Relaxed structures: P63/mmc WB2(10-12) on Fm-3m TiN(100)

1 cell of WB2(10-12) on 5 of TiN(100), with [1-210] along [011]; the film is strained by +0.6% and −0.4% in the plane and +0.1% along its normal. The learned potential PET-MAD placed the film on the substrate, for up to three pairs of terminations. DFT then relaxed up to 6 Å on each side of the interface, with the rest of the substrate held and the rest of the film rigid, and the same atoms of each slab alone.

The interface (40 B, 30 N, 30 Ti and 20 W atoms), relaxed in r2SCAN+rVV10:
120
Lattice="2.9929 0 0 0 14.9645 0 0 0 38.4" pbc="T T F"
N 0.001 0 7.234
N 0.001 2.993 7.234
N 0.001 5.985 7.234
N 0.001 8.978 7.234
N 0.001 11.971 7.234
Ti 1.496 1.494 7.417
Ti 1.496 4.487 7.417
Ti 1.496 7.48 7.417
Ti 1.496 10.473 7.417
Ti 1.496 13.466 7.417
N 1.496 1.495 9.397
Ti 2.991 2.991 9.418
N 1.496 4.488 9.397
Ti 2.991 5.984 9.418
N 1.496 7.48 9.397
Ti 2.991 8.977 9.418
N 1.496 10.473 9.397
Ti 2.991 11.969 9.418
N 1.496 13.466 9.397
Ti 2.991 14.962 9.418
N 2.992 -0.001 11.527
Ti 1.494 1.496 11.498
N 2.992 2.992 11.527
Ti 1.494 4.489 11.498
N 2.992 5.984 11.527
Ti 1.494 7.482 11.498
N 2.992 8.977 11.527
Ti 1.494 10.475 11.498
N 2.992 11.97 11.527
Ti 1.494 13.468 11.498
Ti 2.991 2.951 13.634
N 1.495 4.461 13.622
Ti 2.991 5.965 13.611
N 1.495 7.483 13.558
Ti 2.991 8.991 13.587
N 1.495 10.492 13.588
Ti 2.991 12 13.637
Ti 2.991 0.012 13.704
N 1.495 1.49 13.659
N 1.495 13.478 13.662
N 2.991 5.985 15.646
Ti 1.495 7.501 15.632
N 2.991 8.996 15.692
Ti 1.495 10.493 15.686
Ti 1.495 1.517 15.84
N 2.991 2.978 15.804
Ti 1.495 4.436 15.763
N 2.991 11.976 15.765
Ti 1.495 13.464 15.818
N 2.991 0.004 15.89
Ti 2.991 6.121 17.648
N 1.495 7.561 17.626
N 1.495 10.424 17.718
N 1.495 4.549 17.815
Ti 2.991 8.981 17.861
Ti 2.991 11.865 17.869
N 1.495 1.472 17.968
N 1.495 13.379 18.023
Ti 2.991 14.939 18.007
Ti 2.991 2.941 18.439
W 1.495 5.156 19.791
B 2.991 6.938 19.86
B 2.991 11.177 20.163
W 1.495 12.968 20.239
B 1.495 3.062 20.451
B 1.495 7.316 20.547
B 2.991 14.72 20.489
B 2.991 3.928 20.947
W 2.991 9.04 20.931
B 1.495 10.837 21.043
B 1.495 0.082 21.249
W 2.991 1.803 21.627
W 2.991 6.049 22.048
B 1.495 7.844 22.251
B 1.495 12.051 22.477
W 2.992 13.828 22.713
B 2.991 3.947 22.791
B 1.495 0.621 22.985
B 2.992 8.162 23.044
B 1.495 4.844 23.344
W 1.495 9.982 23.277
B 2.992 11.752 23.524
B 2.991 0.937 23.83
W 1.495 2.746 24.086
W 1.495 6.948 24.423
B 2.991 8.764 24.66
B 0 12.947 24.941
B 1.495 4.855 25.167
W 1.495 14.731 25.214
B 2.991 1.575 25.465
B 1.495 9.054 25.464
W 2.991 10.862 25.716
B 2.991 5.771 25.757
B 1.495 12.645 25.983
B 1.494 1.879 26.282
W 2.991 3.68 26.515
W 2.993 7.855 26.842
B 1.496 9.668 27.095
B 1.496 13.872 27.366
W 2.992 0.68 27.624
B 2.991 5.755 27.611
B 1.495 2.495 27.909
B 2.992 9.989 27.931
W 1.496 11.759 28.136
B 1.495 6.654 28.163
B 2.992 13.536 28.358
B 2.991 2.816 28.734
W 1.494 4.567 28.941
W 1.498 8.77 29.251
B 2.992 10.489 29.717
B 2.992 14.809 29.939
W 1.496 1.577 29.98
B 1.496 6.681 30.12
B 2.992 7.427 30.334
B 1.496 10.914 30.394
W 0 12.641 30.406
B 1.497 14.33 30.578
B 2.992 3.128 30.732
B 1.496 3.702 31.162
W 2.992 5.354 31.192

The strained slab of P63/mmc WB2(10-12) alone (40 B and 20 W atoms), relaxed in r2SCAN+rVV10:
60
Lattice="2.9929 0 0 0 14.9645 0 0 0 25.6" pbc="T T F"
B 0 6.959 7.038
W 1.497 5.268 7.151
B 1.497 7.609 7.252
B 0 11.192 7.583
B 1.497 3.118 7.849
W 1.497 12.892 7.813
B 0 14.604 7.852
B 0 3.891 8.091
W 0 8.99 8.248
B 1.497 10.751 8.346
B 1.497 0.111 8.489
W 0 1.804 8.992
W 0 6.038 9.331
B 1.497 7.797 9.535
B 1.497 12.026 9.856
B 0 3.941 10.113
W 0 13.825 10.15
B 1.497 0.603 10.312
B 0 8.143 10.325
B 1.497 4.839 10.645
W 1.497 9.944 10.651
B 0 11.716 10.891
B 0 0.944 11.163
W 1.496 2.756 11.421
W 1.497 6.939 11.748
B 0 8.725 11.993
B 0.001 12.933 12.279
B 1.497 4.841 12.504
W 1.497 14.716 12.551
B 2.993 1.561 12.803
B 1.497 9.04 12.802
B 0 5.756 13.095
W 0 10.848 13.054
B 1.497 12.631 13.321
B 1.496 1.865 13.619
W 0 3.666 13.852
W 0.001 7.84 14.179
B 1.497 9.653 14.433
B 1.498 13.858 14.703
B 2.992 5.741 14.949
W 0.001 0.665 14.962
B 1.496 2.481 15.247
B 0.001 9.975 15.268
B 1.497 6.64 15.5
W 1.498 11.745 15.473
B 0.001 13.522 15.696
B 2.993 2.802 16.071
W 1.495 4.553 16.278
W 1.5 8.756 16.588
B 0.001 10.475 17.054
W 1.498 1.563 17.318
B 0.001 14.795 17.277
B 1.498 6.667 17.458
B 0 7.413 17.671
B 1.498 10.9 17.732
W 0.002 12.627 17.743
B 1.499 14.316 17.915
B 0.001 3.114 18.069
B 1.498 3.688 18.5
W 0.001 5.34 18.53
